Relaxed structures from a DFT study of CH3Cl adsorbed on Al-terminated γ-TiAl(110)

They can include metastable forms and reference structures, such as a clean host or a free molecule. Learned potentials proposed many of the starting structures, and made any amorphous part.

A slab (Al48CClH3Ti36), relaxed in rev-vdW-DF2 with the first 48 atoms held:
89
Lattice="12.1905 0 0 -4.0635 11.2331 0 0 0 25" pbc="T T F"
Al 0 1.404 6
Al 4.064 1.404 6
Al 8.127 1.404 6
Al 0 4.212 6
Al 4.064 4.212 6
Al 8.127 4.212 6
Al 0 7.021 6
Al 4.064 7.021 6
Al 8.127 7.021 6
Al 0 9.829 6
Al 4.064 9.829 6
Al 8.127 9.829 6
Ti 2.032 0 7.404
Ti 6.095 0 7.404
Ti 10.159 0 7.404
Ti 2.032 2.808 7.404
Ti 6.095 2.808 7.404
Ti 10.159 2.808 7.404
Ti -2.032 5.617 7.404
Ti 2.032 5.617 7.404
Ti 6.095 5.617 7.404
Ti -2.032 8.425 7.404
Ti 2.032 8.425 7.404
Ti 6.095 8.425 7.404
Al 0 1.404 8.808
Al 4.064 1.404 8.808
Al 8.127 1.404 8.808
Al 0 4.212 8.808
Al 4.064 4.212 8.808
Al 8.127 4.212 8.808
Al 0 7.021 8.808
Al 4.064 7.021 8.808
Al 8.127 7.021 8.808
Al 0 9.829 8.808
Al 4.064 9.829 8.808
Al 8.127 9.829 8.808
Ti 2.032 0 10.212
Ti 6.095 0 10.212
Ti 10.159 0 10.212
Ti 2.032 2.808 10.212
Ti 6.095 2.808 10.212
Ti 10.159 2.808 10.212
Ti -2.032 5.617 10.212
Ti 2.032 5.617 10.212
Ti 6.095 5.617 10.212
Ti -2.032 8.425 10.212
Ti 2.032 8.425 10.212
Ti 6.095 8.425 10.212
Al 0 1.404 11.635
Al 4.065 1.407 11.636
Al 8.126 1.401 11.636
Al 0 4.211 11.634
Al 4.063 4.217 11.64
Al 8.128 4.212 11.635
Al -0.001 7.021 11.631
Al 4.061 7.021 11.641
Al 8.13 7.02 11.635
Al 0 9.832 11.633
Al 4.062 9.824 11.64
Al 8.129 9.829 11.634
Ti 2.031 0.005 13.043
Ti 2.032 2.812 13.049
Ti 10.155 2.804 13.044
Ti -2.023 5.617 13.046
Ti -2.024 8.424 13.044
Ti 6.097 11.229 13.049
Ti 6.098 2.81 13.05
Ti 2.011 5.622 13.062
Ti 6.106 5.619 13.053
Ti 2.009 8.42 13.064
Ti 6.108 8.422 13.053
Ti 2.031 11.231 13.051
Al -0.001 1.403 14.365
Al 4.063 1.409 14.367
Al 8.129 1.401 14.368
Al -0.009 4.205 14.36
Al 4.064 4.219 14.368
Al 8.135 4.212 14.369
Al -0.02 7.02 14.418
Al 4.066 7.021 14.362
Al 8.145 7.021 14.374
Al -0.01 9.837 14.36
Al 4.065 9.822 14.367
Al 8.136 9.83 14.368
H 2.062 8.066 17.052
H 2.179 6.274 17.211
Cl -0.073 7.034 17.201
C 1.688 7.181 17.578
H 1.78 7.283 18.664

A slab (Al48CClH3Ti36), relaxed in rev-vdW-DF2 with the first 48 atoms held:
89
Lattice="12.1905 0 0 -4.0635 11.2331 0 0 0 25" pbc="T T F"
Al 0 1.404 6
Al 4.064 1.404 6
Al 8.127 1.404 6
Al 0 4.212 6
Al 4.064 4.212 6
Al 8.127 4.212 6
Al 0 7.021 6
Al 4.064 7.021 6
Al 8.127 7.021 6
Al 0 9.829 6
Al 4.064 9.829 6
Al 8.127 9.829 6
Ti 2.032 0 7.404
Ti 6.095 0 7.404
Ti 10.159 0 7.404
Ti 2.032 2.808 7.404
Ti 6.095 2.808 7.404
Ti 10.159 2.808 7.404
Ti -2.032 5.617 7.404
Ti 2.032 5.617 7.404
Ti 6.095 5.617 7.404
Ti -2.032 8.425 7.404
Ti 2.032 8.425 7.404
Ti 6.095 8.425 7.404
Al 0 1.404 8.808
Al 4.064 1.404 8.808
Al 8.127 1.404 8.808
Al 0 4.212 8.808
Al 4.064 4.212 8.808
Al 8.127 4.212 8.808
Al 0 7.021 8.808
Al 4.064 7.021 8.808
Al 8.127 7.021 8.808
Al 0 9.829 8.808
Al 4.064 9.829 8.808
Al 8.127 9.829 8.808
Ti 2.032 0 10.212
Ti 6.095 0 10.212
Ti 10.159 0 10.212
Ti 2.032 2.808 10.212
Ti 6.095 2.808 10.212
Ti 10.159 2.808 10.212
Ti -2.032 5.617 10.212
Ti 2.032 5.617 10.212
Ti 6.095 5.617 10.212
Ti -2.032 8.425 10.212
Ti 2.032 8.425 10.212
Ti 6.095 8.425 10.212
Al -0.001 1.409 11.64
Al 4.064 1.403 11.635
Al 8.127 1.402 11.633
Al -0.003 4.212 11.641
Al 4.067 4.212 11.635
Al 8.126 4.212 11.631
Al -0.002 7.015 11.64
Al 4.065 7.021 11.635
Al 8.128 7.023 11.634
Al -0.001 9.826 11.636
Al 4.063 9.828 11.635
Al 8.128 9.832 11.636
Ti 2.035 0.002 13.05
Ti 10.159 0.004 13.05
Ti 6.103 2.808 13.045
Ti 6.104 5.616 13.045
Ti 2.032 8.42 13.049
Ti 6.095 8.43 13.044
Ti 2.027 11.228 13.044
Ti 2.044 2.811 13.053
Ti 10.137 2.813 13.063
Ti 2.044 5.613 13.053
Ti 10.136 5.611 13.063
Ti -2.032 8.422 13.051
Al 0.002 1.411 14.367
Al 4.072 1.404 14.369
Al 8.117 1.396 14.359
Al 0.002 4.212 14.362
Al 4.082 4.213 14.374
Al 8.107 4.211 14.418
Al 0 7.013 14.367
Al 4.073 7.021 14.368
Al 8.118 7.028 14.361
Al 0.001 9.825 14.368
Al 4.062 9.828 14.365
Al 8.128 9.833 14.367
H 10.25 3.288 17.127
H 10.253 5.09 17.149
Cl 8.054 4.191 17.208
C 9.82 4.184 17.587
H 9.918 4.171 18.676

A slab (Al48CClH3Ti36), relaxed in rev-vdW-DF2 with the first 48 atoms held:
89
Lattice="12.1905 0 0 -4.0635 11.2331 0 0 0 25" pbc="T T F"
Al 0 1.404 6
Al 4.064 1.404 6
Al 8.127 1.404 6
Al 0 4.212 6
Al 4.064 4.212 6
Al 8.127 4.212 6
Al 0 7.021 6
Al 4.064 7.021 6
Al 8.127 7.021 6
Al 0 9.829 6
Al 4.064 9.829 6
Al 8.127 9.829 6
Ti 2.032 0 7.404
Ti 6.095 0 7.404
Ti 10.159 0 7.404
Ti 2.032 2.808 7.404
Ti 6.095 2.808 7.404
Ti 10.159 2.808 7.404
Ti -2.032 5.617 7.404
Ti 2.032 5.617 7.404
Ti 6.095 5.617 7.404
Ti -2.032 8.425 7.404
Ti 2.032 8.425 7.404
Ti 6.095 8.425 7.404
Al 0 1.404 8.808
Al 4.064 1.404 8.808
Al 8.127 1.404 8.808
Al 0 4.212 8.808
Al 4.064 4.212 8.808
Al 8.127 4.212 8.808
Al 0 7.021 8.808
Al 4.064 7.021 8.808
Al 8.127 7.021 8.808
Al 0 9.829 8.808
Al 4.064 9.829 8.808
Al 8.127 9.829 8.808
Ti 2.032 0 10.212
Ti 6.095 0 10.212
Ti 10.159 0 10.212
Ti 2.032 2.808 10.212
Ti 6.095 2.808 10.212
Ti 10.159 2.808 10.212
Ti -2.032 5.617 10.212
Ti 2.032 5.617 10.212
Ti 6.095 5.617 10.212
Ti -2.032 8.425 10.212
Ti 2.032 8.425 10.212
Ti 6.095 8.425 10.212
Al 0 1.404 11.636
Al 4.065 1.408 11.636
Al 8.126 1.401 11.635
Al 0 4.21 11.633
Al 4.062 4.217 11.64
Al 8.128 4.212 11.634
Al -0.001 7.021 11.631
Al 4.061 7.02 11.642
Al 8.13 7.022 11.635
Al 0 9.832 11.633
Al 4.061 9.824 11.64
Al 8.129 9.829 11.635
Ti 2.032 0.006 13.045
Ti 6.1 2.811 13.049
Ti 10.154 2.804 13.043
Ti -2.026 5.617 13.043
Ti -2.023 8.425 13.045
Ti 2.031 11.231 13.049
Ti 6.095 11.228 13.049
Ti 2.032 2.813 13.051
Ti 2.009 5.622 13.065
Ti 6.109 5.62 13.053
Ti 2.01 8.419 13.063
Ti 6.107 8.422 13.053
Al -0.002 1.403 14.365
Al 4.065 1.41 14.367
Al 8.128 1.4 14.368
Al -0.012 4.204 14.359
Al 4.067 4.22 14.367
Al 8.136 4.213 14.369
Al -0.022 7.021 14.419
Al 4.066 7.02 14.363
Al 8.146 7.022 14.375
Al -0.008 9.838 14.361
Al 4.062 9.821 14.368
Al 8.136 9.83 14.368
H 2.032 5.957 17.044
Cl -0.094 7.007 17.191
H 2.166 7.742 17.249
C 1.66 6.832 17.587
H 1.736 6.703 18.671

A slab (Al48CClH3Ti36), relaxed in rev-vdW-DF2 with the first 48 atoms held:
89
Lattice="12.1905 0 0 -4.0635 11.2331 0 0 0 25" pbc="T T F"
Al 0 1.404 6
Al 4.064 1.404 6
Al 8.127 1.404 6
Al 0 4.212 6
Al 4.064 4.212 6
Al 8.127 4.212 6
Al 0 7.021 6
Al 4.064 7.021 6
Al 8.127 7.021 6
Al 0 9.829 6
Al 4.064 9.829 6
Al 8.127 9.829 6
Ti 2.032 0 7.404
Ti 6.095 0 7.404
Ti 10.159 0 7.404
Ti 2.032 2.808 7.404
Ti 6.095 2.808 7.404
Ti 10.159 2.808 7.404
Ti -2.032 5.617 7.404
Ti 2.032 5.617 7.404
Ti 6.095 5.617 7.404
Ti -2.032 8.425 7.404
Ti 2.032 8.425 7.404
Ti 6.095 8.425 7.404
Al 0 1.404 8.808
Al 4.064 1.404 8.808
Al 8.127 1.404 8.808
Al 0 4.212 8.808
Al 4.064 4.212 8.808
Al 8.127 4.212 8.808
Al 0 7.021 8.808
Al 4.064 7.021 8.808
Al 8.127 7.021 8.808
Al 0 9.829 8.808
Al 4.064 9.829 8.808
Al 8.127 9.829 8.808
Ti 2.032 0 10.212
Ti 6.095 0 10.212
Ti 10.159 0 10.212
Ti 2.032 2.808 10.212
Ti 6.095 2.808 10.212
Ti 10.159 2.808 10.212
Ti -2.032 5.617 10.212
Ti 2.032 5.617 10.212
Ti 6.095 5.617 10.212
Ti -2.032 8.425 10.212
Ti 2.032 8.425 10.212
Ti 6.095 8.425 10.212
Al 0.001 1.407 11.634
Al 4.061 1.399 11.64
Al 8.129 1.404 11.635
Al 0.001 4.216 11.636
Al 4.063 4.209 11.636
Al 8.127 4.212 11.635
Al -0.001 7.025 11.64
Al 4.065 7.02 11.635
Al 8.127 7.019 11.633
Al -0.003 9.829 11.641
Al 4.067 9.829 11.635
Al 8.126 9.829 11.631
Ti 10.168 0 13.045
Ti 6.096 2.803 13.049
Ti 10.159 2.814 13.045
Ti 2.036 5.619 13.05
Ti 6.091 5.612 13.043
Ti 6.102 8.425 13.044
Ti 2.031 2.806 13.05
Ti -2.031 5.621 13.05
Ti -2.054 8.43 13.063
Ti 2.044 8.428 13.053
Ti -2.054 11.228 13.063
Ti 2.044 11.23 13.053
Al -0.008 1.412 14.361
Al 4.063 1.396 14.368
Al 8.136 1.405 14.368
Al 0.001 4.217 14.367
Al 4.065 4.208 14.368
Al 8.125 4.211 14.365
Al 0.002 7.027 14.367
Al 4.072 7.021 14.369
Al 8.116 7.013 14.359
Al 0.002 9.829 14.362
Al 4.082 9.83 14.374
Al 8.106 9.829 14.418
H -1.988 8.823 17.086
Cl 8.049 9.82 17.206
H -1.904 10.621 17.188
C -2.378 9.717 17.585
H -2.284 9.651 18.672

A slab (Al48CClH3Ti36), relaxed in rev-vdW-DF2 with the first 48 atoms held:
89
Lattice="12.1905 0 0 -4.0635 11.2331 0 0 0 25" pbc="T T F"
Al 0 1.404 6
Al 4.064 1.404 6
Al 8.127 1.404 6
Al 0 4.212 6
Al 4.064 4.212 6
Al 8.127 4.212 6
Al 0 7.021 6
Al 4.064 7.021 6
Al 8.127 7.021 6
Al 0 9.829 6
Al 4.064 9.829 6
Al 8.127 9.829 6
Ti 2.032 0 7.404
Ti 6.095 0 7.404
Ti 10.159 0 7.404
Ti 2.032 2.808 7.404
Ti 6.095 2.808 7.404
Ti 10.159 2.808 7.404
Ti -2.032 5.617 7.404
Ti 2.032 5.617 7.404
Ti 6.095 5.617 7.404
Ti -2.032 8.425 7.404
Ti 2.032 8.425 7.404
Ti 6.095 8.425 7.404
Al 0 1.404 8.808
Al 4.064 1.404 8.808
Al 8.127 1.404 8.808
Al 0 4.212 8.808
Al 4.064 4.212 8.808
Al 8.127 4.212 8.808
Al 0 7.021 8.808
Al 4.064 7.021 8.808
Al 8.127 7.021 8.808
Al 0 9.829 8.808
Al 4.064 9.829 8.808
Al 8.127 9.829 8.808
Ti 2.032 0 10.212
Ti 6.095 0 10.212
Ti 10.159 0 10.212
Ti 2.032 2.808 10.212
Ti 6.095 2.808 10.212
Ti 10.159 2.808 10.212
Ti -2.032 5.617 10.212
Ti 2.032 5.617 10.212
Ti 6.095 5.617 10.212
Ti -2.032 8.425 10.212
Ti 2.032 8.425 10.212
Ti 6.095 8.425 10.212
Al -0.001 1.401 11.636
Al 4.064 1.405 11.635
Al 8.128 1.407 11.636
Al 0 4.21 11.634
Al 4.062 4.212 11.635
Al 8.129 4.218 11.64
Al 0.001 7.021 11.631
Al 4.06 7.02 11.635
Al 8.13 7.021 11.641
Al 0 9.831 11.634
Al 4.063 9.829 11.635
Al 8.128 9.824 11.64
Ti 6.1 0.005 13.044
Ti 2.031 2.803 13.045
Ti 6.095 2.813 13.049
Ti 10.159 2.811 13.05
Ti 2.023 5.617 13.045
Ti 2.025 8.424 13.044
Ti 6.091 11.231 13.05
Ti -2.01 5.622 13.063
Ti 6.083 5.62 13.053
Ti -2.01 8.42 13.063
Ti 6.083 8.422 13.053
Ti -2.032 11.229 13.05
Al -0.001 1.399 14.367
Al 4.066 1.405 14.365
Al 8.126 1.408 14.368
Al 0.008 4.205 14.361
Al 4.055 4.212 14.368
Al 8.128 4.22 14.368
Al 0.021 7.021 14.418
Al 4.045 7.02 14.374
Al 8.125 7.021 14.362
Al 0.011 9.837 14.359
Al 4.055 9.829 14.369
Al 8.125 9.822 14.367
H -2.167 6.236 17.139
H -2.08 8.036 17.122
Cl 0.071 7.03 17.208
C -1.694 7.12 17.58
H -1.796 7.135 18.669
